Relaxed crystal structures

Sc2InN (P63/mmc), no spin, relaxed in r2SCAN:
{"group": "P6_3/mmc", "cell": {"a": 3.24, "c": 15.124}, "sites": [["Sc", "4f", "1/3", "2/3", 0.5801], ["In", "2b", 0, 0, 0.25], ["N", "2a", 0, 0, 0]]}

Sc36In18CN18 (P3m1), no spin, relaxed in r2SCAN:
{"group": "P3m1", "cell": {"a": 9.729, "c": 15.152}, "sites": [["C", "1a", 0, 0, 0.1672], ["Sc", "1a", 0, 0, 0.5816], ["Sc", "1b", "1/3", "2/3", 0.581], ["Sc", "1c", "2/3", "1/3", 0.5797], ["Sc", "6e", 0.334, 0.0008, 0.5805], ["Sc", "1a", 0, 0, 0.9187], ["Sc", "1b", "1/3", "2/3", 0.9188], ["Sc", "1c", "2/3", "1/3", 0.918], ["Sc", "6e", 0.3319, -0.0011, 0.9202], ["Sc", "3d", 0.1078, 0.8922, 0.0823], ["Sc", "3d", 0.4446, 0.5554, 0.0794], ["Sc", "3d", 0.7755, 0.2245, 0.0783], ["Sc", "3d", 0.1114, 0.8886, 0.4226], ["Sc", "3d", 0.4444, 0.5556, 0.4211], ["Sc", "3d", 0.7775, 0.2225, 0.4193], ["In", "3d", 0.2243, 0.7757, 0.2513], ["In", "3d", 0.5532, 0.4468, 0.2479], ["In", "3d", 0.8872, 0.1128, 0.2561], ["In", "3d", 0.2219, 0.7781, 0.75], ["In", "3d", 0.5556, 0.4444, 0.7498], ["In", "3d", 0.8886, 0.1114, 0.7504], ["N", "3d", 0.2232, 0.7768, -0.0004], ["N", "3d", 0.5554, 0.4446, -0.0014], ["N", "3d", 0.8878, 0.1122, -0.0007], ["N", "3d", 0.2226, 0.7774, 0.5011], ["N", "3d", 0.5558, 0.4442, 0.4999], ["N", "3d", 0.8887, 0.1113, 0.501]]}

Sc36In18BN18 (P3m1), no spin, relaxed in r2SCAN:
{"group": "P3m1", "cell": {"a": 9.738, "c": 15.142}, "sites": [["B", "1a", 0, 0, 0.1785], ["Sc", "1a", 0, 0, 0.5811], ["Sc", "1b", "1/3", "2/3", 0.5797], ["Sc", "1c", "2/3", "1/3", 0.5806], ["Sc", "6e", 0.3338, 0.0002, 0.5804], ["Sc", "1a", 0, 0, 0.9212], ["Sc", "1b", "1/3", "2/3", 0.9189], ["Sc", "1c", "2/3", "1/3", 0.9177], ["Sc", "6e", 0.3319, -0.0011, 0.9199], ["Sc", "3d", 0.1094, 0.8906, 0.0817], ["Sc", "3d", 0.4444, 0.5556, 0.0793], ["Sc", "3d", 0.7756, 0.2244, 0.078], ["Sc", "3d", 0.1111, 0.8889, 0.4218], ["Sc", "3d", 0.4449, 0.5551, 0.4202], ["Sc", "3d", 0.7771, 0.2229, 0.4202], ["In", "3d", 0.2252, 0.7748, 0.25], ["In", "3d", 0.5539, 0.4461, 0.2484], ["In", "3d", 0.8813, 0.1187, 0.2569], ["In", "3d", 0.2223, 0.7777, 0.7495], ["In", "3d", 0.5555, 0.4445, 0.7499], ["In", "3d", 0.8889, 0.1111, 0.7507], ["N", "3d", 0.223, 0.777, -0.0007], ["N", "3d", 0.5555, 0.4445, -0.0016], ["N", "3d", 0.887, 0.113, -0.0002], ["N", "3d", 0.2223, 0.7777, 0.5], ["N", "3d", 0.5557, 0.4443, 0.5005], ["N", "3d", 0.8887, 0.1113, 0.5013]]}

LiSc36In18N18 (P-6m2), no spin, relaxed in r2SCAN:
{"group": "P-6m2", "cell": {"a": 9.848, "c": 14.824}, "sites": [["Li", "1a", 0, 0, 0], ["In", "3j", 0.1359, 0.8641, 0], ["In", "3j", 0.4443, 0.5557, 0], ["In", "3j", 0.7756, 0.2244, 0], ["In", "3k", 0.2217, 0.7783, 0.5], ["In", "3k", 0.5563, 0.4437, 0.5], ["In", "3k", 0.8886, 0.1114, 0.5], ["Sc", "6n", 0.2239, 0.7761, 0.1728], ["Sc", "6n", 0.5551, 0.4449, 0.1692], ["Sc", "6n", 0.8887, 0.1113, 0.1678], ["Sc", "6n", 0.1107, 0.8893, 0.3307], ["Sc", "6n", 0.4451, 0.5549, 0.3326], ["Sc", "6n", 0.7777, 0.2223, 0.3303], ["N", "2g", 0, 0, 0.2487], ["N", "2h", "1/3", "2/3", 0.2535], ["N", "2i", "2/3", "1/3", 0.2496], ["N", "12o", 0.3329, 0.0001, 0.2503]]}
